Relaxed surfaces of Bi2O3 (Pbca)

Miller indices refer to the conventional cell with roughly a = 10.2 Å, b = 12.5 Å, c = 5.5 Å. A slab's termination, or an adsorbate's site, needn't be the most stable one. Unless it was free, the lattice is the bulk crystal's, which may come from another functional.

A (210) slab (48 Bi and 72 O atoms), relaxed in r2SCAN+rVV10:
120
Lattice="5.4643 0 0 0 26.9101 0 0 0 27.0424" pbc="T T F"
Bi 0.949 7.089 7.203
Bi 1.783 20.544 7.203
Bi 4.067 0.445 7.333
O 4.572 8.192 7.272
Bi 4.13 13.9 7.333
O 3.624 21.647 7.272
O 2.236 1.551 7.401
O 0.496 15.006 7.401
Bi 3.721 4.245 8.35
Bi 4.476 17.7 8.35
Bi 1.425 10.975 8.387
Bi 1.307 24.43 8.387
O 1.693 8.534 8.512
O 1.039 21.989 8.512
O 4.848 1.923 8.614
O 5.419 5.9 8.602
O 2.644 6.121 8.601
O 3.349 15.378 8.614
O 2.777 19.355 8.602
O 0.089 19.576 8.601
O 2.51 12.848 8.745
O 5.219 12.767 8.714
O 2.977 26.222 8.714
O 0.222 26.303 8.745
Bi 3.7 8.016 9.125
Bi 4.496 21.471 9.125
O 3.387 10.37 9.153
O 4.809 23.825 9.153
Bi 1.349 1.287 9.255
O 1.855 3.589 9.303
Bi 1.384 14.742 9.255
O 0.877 17.044 9.303
O 4.425 4.317 10.342
O 0.647 10.861 10.346
O 3.771 17.772 10.342
O 2.085 24.316 10.346
Bi 0.988 5.116 10.399
Bi 4.152 11.836 10.408
Bi 1.744 18.571 10.399
Bi 4.044 25.291 10.408
Bi 4.21 2.485 11.886
Bi 3.986 15.94 11.886
O 0.761 3.349 11.964
Bi 1.514 9.099 11.981
O 3.477 10.166 12.031
O 1.971 16.804 11.964
Bi 1.218 22.554 11.981
O 4.719 23.621 12.031
Bi 4.188 6.311 13.103
Bi 1.174 12.951 13.092
Bi 4.008 19.766 13.103
Bi 1.559 26.406 13.092
O 3.415 3.925 13.186
O 4.782 17.38 13.186
O 0.865 10.561 13.325
O 1.867 24.016 13.325
O 5.333 8.164 13.446
O 2.864 21.619 13.446
O 5.341 1.469 13.495
O 2.609 8.056 13.548
O 2.855 14.924 13.495
O 0.123 21.511 13.548
O 2.6 1.361 13.597
O 0.132 14.816 13.597
O 4.599 12.418 13.717
O 3.597 25.874 13.717
Bi 1.456 3.213 13.939
O 0.683 5.599 13.857
Bi 1.276 16.668 13.939
O 2.05 19.054 13.857
Bi 4.291 10.028 13.95
Bi 3.906 23.483 13.95
O 1.987 12.814 15.012
O 0.745 26.269 15.012
Bi 4.246 0.426 15.061
O 3.494 6.175 15.079
Bi 3.95 13.881 15.061
O 4.703 19.63 15.079
Bi 1.478 7.039 15.156
Bi 1.254 20.494 15.156
Bi 3.721 4.408 16.644
Bi 1.312 11.143 16.634
Bi 4.476 17.863 16.644
Bi 1.42 24.598 16.634
O 1.693 5.208 16.701
O 4.817 12.118 16.696
O 1.039 18.663 16.701
O 3.38 25.574 16.696
O 4.587 5.935 17.74
O 3.609 19.391 17.74
Bi 4.081 8.237 17.788
Bi 4.116 21.693 17.788
Bi 0.968 1.508 17.918
O 2.077 12.609 17.89
Bi 1.764 14.964 17.918
O 0.655 26.064 17.89
O 2.955 10.131 18.297
O 0.245 10.212 18.328
O 5.242 23.586 18.297
O 2.487 23.667 18.328
O 5.376 3.403 18.441
O 2.687 3.624 18.44
O 2.115 7.602 18.428
O 2.821 16.858 18.441
O 0.045 17.079 18.44
O 0.617 21.057 18.428
O 4.425 0.99 18.531
O 3.772 14.445 18.531
Bi 0.989 5.279 18.692
Bi 4.039 12.004 18.655
Bi 1.744 18.734 18.692
Bi 4.157 25.459 18.655
O 4.969 7.973 19.642
O 3.228 21.428 19.642
Bi 1.335 9.08 19.71
Bi 1.398 22.535 19.71
O 1.84 1.332 19.77
Bi 3.682 2.435 19.839
O 0.892 14.787 19.77
Bi 4.515 15.89 19.839

A (100) slab (32 Bi and 48 O atoms), relaxed in r2SCAN+rVV10:
80
Lattice="5.4643 0 0 0 12.4663 0 0 0 34.3323" pbc="T T F"
Bi 1.225 7.807 7.268
Bi 3.957 10.893 7.268
O 3.031 6.799 7.794
O 0.299 11.9 7.794
O 4.965 9.24 8.064
O 2.233 9.459 8.064
O 0.452 6.96 9.038
O 3.184 11.739 9.038
Bi 3.948 7.725 9.396
Bi 1.216 10.975 9.396
Bi 4.34 1.582 9.715
Bi 1.608 4.651 9.715
O 0.793 0.624 10.281
O 3.525 5.609 10.281
O 2.694 3.029 10.656
O 5.426 3.204 10.656
O 3.684 0.826 11.567
O 0.952 5.407 11.567
Bi 1.663 1.549 11.924
Bi 4.395 4.684 11.924
Bi 1.188 7.73 12.27
Bi 3.92 10.969 12.27
O 4.629 6.958 12.653
O 1.897 11.741 12.653
O 0.094 9.293 13.361
O 2.827 9.407 13.361
O 1.978 6.9 14.03
O 4.71 11.799 14.03
Bi 3.942 7.841 14.425
Bi 1.21 10.859 14.425
Bi 3.928 1.597 14.829
Bi 1.196 4.636 14.829
O 1.959 0.646 15.254
O 4.691 5.587 15.254
O 0.08 3.045 15.84
O 2.812 3.188 15.84
O 4.579 0.778 16.641
O 1.847 5.455 16.641
Bi 1.165 1.508 16.983
Bi 3.897 4.726 16.983
Bi 1.567 7.741 17.349
Bi 4.3 10.959 17.349
O 3.618 7.011 17.691
O 0.886 11.689 17.691
O 2.652 9.279 18.493
O 5.384 9.421 18.493
O 0.773 6.88 19.079
O 3.505 11.82 19.079
Bi 4.268 7.83 19.503
Bi 1.536 10.869 19.503
Bi 4.254 1.608 19.907
Bi 1.522 4.625 19.907
O 0.754 0.667 20.302
O 3.486 5.566 20.302
O 2.638 3.06 20.971
O 5.37 3.173 20.971
O 3.567 0.725 21.68
O 0.835 5.508 21.68
Bi 1.545 1.497 22.063
Bi 4.277 4.736 22.063
Bi 1.07 7.783 22.408
Bi 3.802 10.917 22.408
O 4.513 7.059 22.766
O 1.781 11.64 22.766
O 0.038 9.262 23.677
O 2.77 9.437 23.677
O 1.939 6.857 24.052
O 4.671 11.842 24.052
Bi 3.857 7.815 24.617
Bi 1.125 10.885 24.617
Bi 4.249 1.492 24.937
Bi 1.516 4.742 24.937
O 2.28 0.727 25.294
O 5.012 5.506 25.294
O 3.231 3.007 26.268
O 0.499 3.226 26.268
O 5.166 0.566 26.538
O 2.433 5.667 26.538
Bi 1.507 1.574 27.064
Bi 4.239 4.66 27.064

A (110) slab (32 Bi and 48 O atoms), relaxed in r2SCAN+rVV10:
80
Lattice="5.4643 0 0 0 16.0601 0 0 0 32.3397" pbc="T T F"
O 4.815 0.164 7.545
Bi 1.243 15.277 7.682
O 2.057 0.794 8.778
O 2.157 9.495 9.198
O 0.217 14.286 9.263
O 2.92 14.401 9.315
Bi 3.992 0.175 9.423
Bi 3.934 12.457 9.412
Bi 3.994 8.456 9.503
O 4.81 10.275 10.198
O 2.055 12.076 10.452
Bi 1.313 9.85 11.053
O 3.47 2.968 11.171
O 0.131 7.934 11.227
O 2.885 7.892 11.198
Bi 1.215 13.831 11.183
O 4.672 12.991 11.296
Bi 1.182 6.008 11.399
Bi 1.563 1.988 11.467
O 4.638 5.681 12.216
O 0.88 3.787 12.313
Bi 4.303 3.46 12.999
Bi 3.942 7.434 13.071
O 2.596 1.256 13.158
O 5.377 1.522 13.188
O 0.897 12.527 13.181
O 1.971 6.48 13.296
Bi 4.34 11.703 13.344
Bi 4.297 15.687 13.343
O 3.517 13.456 14.135
O 0.753 15.213 14.354
Bi 1.558 0.927 15.081
O 4.664 6.222 15.086
Bi 1.571 12.994 15.106
O 5.412 11.224 15.206
O 3.605 0.136 15.25
O 2.689 11.114 15.277
Bi 1.179 5.216 15.351
Bi 1.583 9.219 15.356
O 3.627 8.859 16.108
O 1.838 6.998 16.232
Bi 3.881 6.639 16.984
Bi 4.285 10.641 16.988
O 0.052 4.633 17.133
O 2.775 4.743 17.063
O 1.86 15.721 17.089
Bi 3.893 2.863 17.234
O 0.8 9.635 17.254
Bi 3.907 14.93 17.258
O 4.711 0.644 17.985
O 1.947 2.401 18.205
Bi 1.168 0.17 18.997
Bi 1.124 4.154 18.996
O 3.493 9.377 19.044
O 4.567 3.33 19.158
O 0.087 14.335 19.152
O 2.868 14.601 19.182
Bi 1.523 8.423 19.269
Bi 1.162 12.398 19.341
O 4.585 12.07 20.027
O 0.827 10.176 20.124
Bi 4.283 9.849 20.941
Bi 3.901 13.869 20.873
O 0.792 2.866 21.044
O 5.334 7.923 21.112
O 2.58 7.966 21.141
Bi 4.249 2.027 21.156
O 1.994 12.889 21.168
Bi 4.151 6.007 21.287
O 3.409 3.781 21.887
O 0.655 5.582 22.141
Bi 1.47 7.401 22.837
Bi 1.53 3.4 22.927
Bi 1.473 15.682 22.917
O 2.544 1.456 23.024
O 5.247 1.571 23.077
O 3.307 6.362 23.142
O 3.408 15.063 23.561
Bi 4.222 0.58 24.658
O 0.649 15.693 24.795
